Relaxed point defects in Hf2AuN (P63/mmc)

Each is one defect in a periodic cell, named by the atoms that it adds and removes. Nearby atoms may have rearranged, and its site needn't be the most stable one. Unless it was free, the lattice is the bulk crystal's, which may come from another functional.

One interstitial Si atom (Au18Hf36N18Si), relaxed in r2SCAN with the lattice free:
73
Lattice="4.8901 8.47 0 4.8901 -8.47 0 0 0 -13.8871" pbc="T T T"
N 6.516 5.642 -13.848
Hf 6.516 -1.857 -12.738
Hf 4.911 0.922 -12.738
Hf 8.12 0.922 -12.738
Hf 4.899 -4.718 -12.631
Hf 3.269 -1.879 -12.612
Hf 1.626 0.952 -12.631
Hf 6.516 3.744 -12.612
Hf 3.242 3.752 -12.631
Hf 4.872 6.591 -12.612
Au 4.506 -6.812 -10.405
Si 6.516 -5.651 -10.405
Au 3.249 -3.765 -10.405
Au 6.516 -3.33 -10.405
Au 1.626 -0.953 -10.405
Au 4.966 -0.899 -10.405
Au 8.065 -0.899 -10.405
Au 3.636 1.658 -10.405
Au 6.516 1.785 -10.405
Au 4.892 4.705 -10.405
Hf 4.899 -4.718 -8.18
Hf 3.269 -1.879 -8.198
Hf 1.626 0.952 -8.18
Hf 6.516 3.744 -8.198
Hf 3.242 3.752 -8.18
Hf 4.872 6.591 -8.198
Hf 6.516 -1.857 -8.073
Hf 4.911 0.922 -8.073
Hf 8.12 0.922 -8.073
N 6.516 5.642 -6.962
N 6.516 -5.651 -6.912
N 4.87 -2.818 -6.916
N 3.256 -0.023 -6.916
N 4.902 2.828 -6.916
N 8.13 2.828 -6.916
N 3.271 5.651 -6.916
N 4.885 8.447 -6.916
N 6.516 -0.005 -6.81
Hf 4.902 -6.583 -5.686
Hf 3.262 -3.773 -5.701
Hf 6.516 -3.787 -5.686
Hf 1.626 -0.938 -5.701
Hf 3.24 1.887 -5.686
Hf 4.879 4.697 -5.701
Hf 4.867 -0.957 -5.618
Hf 8.165 -0.957 -5.618
Hf 6.516 1.9 -5.618
Au 4.874 -4.703 -3.462
Au 3.2 -1.919 -3.462
Au 6.516 -1.942 -3.462
Au 1.626 0.923 -3.462
Au 4.838 0.964 -3.462
Au 8.193 0.964 -3.462
Au 3.267 3.767 -3.462
Au 6.516 3.824 -3.462
Au 4.941 6.551 -3.462
Hf 4.867 -0.957 -1.306
Hf 8.165 -0.957 -1.306
Hf 6.516 1.9 -1.306
Hf 4.902 -6.583 -1.237
Hf 3.262 -3.773 -1.223
Hf 6.516 -3.787 -1.237
Hf 1.626 -0.938 -1.223
Hf 3.24 1.887 -1.237
Hf 4.879 4.697 -1.223
N 6.516 -0.005 -0.113
N 6.516 -5.651 -0.012
N 4.87 -2.818 -0.008
N 3.256 -0.023 -0.008
N 4.902 2.828 -0.008
N 8.13 2.828 -0.008
N 3.271 5.651 -0.008
N 4.885 8.447 -0.008
